Relaxed point defects in Ca3Pd13 (Im-3m)

Each is one defect in a periodic cell, named by the atoms that it adds and removes. Nearby atoms may have rearranged, and its site needn't be the most stable one. Unless it was free, the lattice is the bulk crystal's, which may come from another functional.

One interstitial H atom (Ca3HPd13), relaxed in r2SCAN with the lattice free:
17
Lattice="-4.0733 -4.0734 -4.0171 4.0674 -4.0536 -4.0308 4.0536 -4.0674 4.0308" pbc="T T T"
Pd 2.062 -10.192 -4.022
Ca -0.012 -8.118 -4.022
Pd -2.074 -6.056 -4.022
Pd 2.063 -6.04 -4.018
Pd 4.077 -10.192 -2.059
Pd 4.106 -6.019 -2.059
Pd -2.074 -4.054 -2.058
Pd 2.073 -4.009 -2.056
Pd 1.962 -8.163 -1.968
H 2.313 -6.37 -2.014
Pd -0.048 -6.13 -1.971
Pd -0.02 -8.124 0.008
Ca 4.055 -8.119 0.003
Pd 1.983 -6.12 -0.01
Ca -0.006 -4.059 0
Pd 4.051 -6.05 2.062
Pd 2.067 -4.081 2.062
